Relaxed structures from a DFT study of gaseous PhCOOH; name: benzoic acid

They can include metastable forms and fragments. An ion may have rearranged or come apart. Learned potentials proposed many of the starting structures.

The neutral form of the molecule with SMILES OC(=O)c1ccccc1 (7 C, 6 H and 2 O atoms, singlet), relaxed in ωB97X-D3(BJ):
15
pbc="F F F"
O 2.461 1.028 -1.118
C 2.09 0.095 -0.209
O 2.897 -0.579 0.385
C 0.609 0.002 -0.036
C 0.112 -0.935 0.878
C -1.262 -1.057 1.073
C -2.143 -0.244 0.354
C -1.649 0.691 -0.559
C -0.274 0.817 -0.755
H 3.431 1 -1.149
H 0.82 -1.56 1.428
H -1.65 -1.788 1.787
H -3.222 -0.339 0.507
H -2.34 1.325 -1.122
H 0.12 1.546 -1.466

The cation of the molecule with SMILES OC(=O)c1ccccc1 (7 C, 6 H and 2 O atoms, charge +1, doublet), relaxed in ωB97X-D3(BJ):
15
pbc="F F F"
O 2.502 1.01 -1.111
C 2.131 0.096 -0.214
O 2.859 -0.613 0.425
C 0.628 0.032 -0.066
C 0.107 -0.919 0.863
C -1.304 -1.06 1.078
C -2.177 -0.265 0.378
C -1.657 0.683 -0.548
C -0.242 0.827 -0.767
H 3.474 1.014 -1.173
H 0.821 -1.544 1.412
H -1.662 -1.801 1.798
H -3.258 -0.346 0.52
H -2.347 1.321 -1.11
H 0.125 1.565 -1.485

The anion of the molecule with SMILES OC(=O)c1ccccc1 (7 C, 6 H and 2 O atoms, charge -1, doublet), relaxed in ωB97X-D3(BJ):
15
pbc="F F F"
O 2.805 -0.856 -0.001
C 1.94 -0.027 -0.738
O 2.432 0.575 -1.718
C 0.605 0.014 -0.26
C 0.148 -0.729 0.891
C -1.166 -0.651 1.314
C -2.118 0.155 0.643
C -1.683 0.891 -0.49
C -0.377 0.83 -0.933
H 3.638 -0.746 -0.478
H 0.861 -1.36 1.428
H -1.475 -1.231 2.193
H -3.156 0.209 0.987
H -2.4 1.523 -1.029
H -0.054 1.402 -1.808

The neutral form of the molecule with SMILES [O]C(=O)c1ccccc1 (7 C, 5 H and 2 O atoms, doublet), relaxed in ωB97X-D3(BJ):
14
pbc="F F F"
O 3.046 -0.829 -0.619
C 2.321 0.068 -0.115
O 3.038 1.009 0.313
C 0.845 0.024 -0.041
C 0.151 1.087 0.547
C -1.24 1.044 0.614
C -1.928 -0.057 0.096
C -1.232 -1.117 -0.492
C 0.159 -1.079 -0.561
H 0.707 1.94 0.948
H -1.792 1.87 1.072
H -3.02 -0.089 0.151
H -1.777 -1.974 -0.896
H 0.722 -1.899 -1.017

The cation of the molecule with SMILES [O]C(=O)c1ccccc1 (7 C, 5 H and 2 O atoms, charge +1, singlet), relaxed in ωB97X-D3(BJ):
14
pbc="F F F"
O 3.893 -0.729 0.463
C 3.031 -0.19 -0.033
O 2.159 0.419 -0.604
C 0.666 0.213 -0.275
C 0.087 1.209 0.481
C -1.275 1.029 0.745
C -1.951 -0.089 0.25
C -1.289 -1.049 -0.521
C 0.072 -0.908 -0.812
H 0.644 2.076 0.841
H -1.804 1.778 1.34
H -3.016 -0.213 0.465
H -1.829 -1.916 -0.911
H 0.611 -1.63 -1.429

The anion of the molecule with SMILES [O]C(=O)c1ccccc1 (7 C, 5 H and 2 O atoms, charge -1, singlet), relaxed in ωB97X-D3(BJ):
14
pbc="F F F"
O 2.962 -0.919 -0.681
C 2.426 0.064 -0.119
O 2.96 1.077 0.391
C 0.873 0.023 -0.043
C 0.158 1.075 0.542
C -1.239 1.042 0.613
C -1.942 -0.052 0.096
C -1.236 -1.108 -0.49
C 0.16 -1.067 -0.557
H 0.736 1.914 0.937
H -1.784 1.874 1.072
H -3.036 -0.079 0.147
H -1.779 -1.968 -0.898
H 0.741 -1.876 -1.01
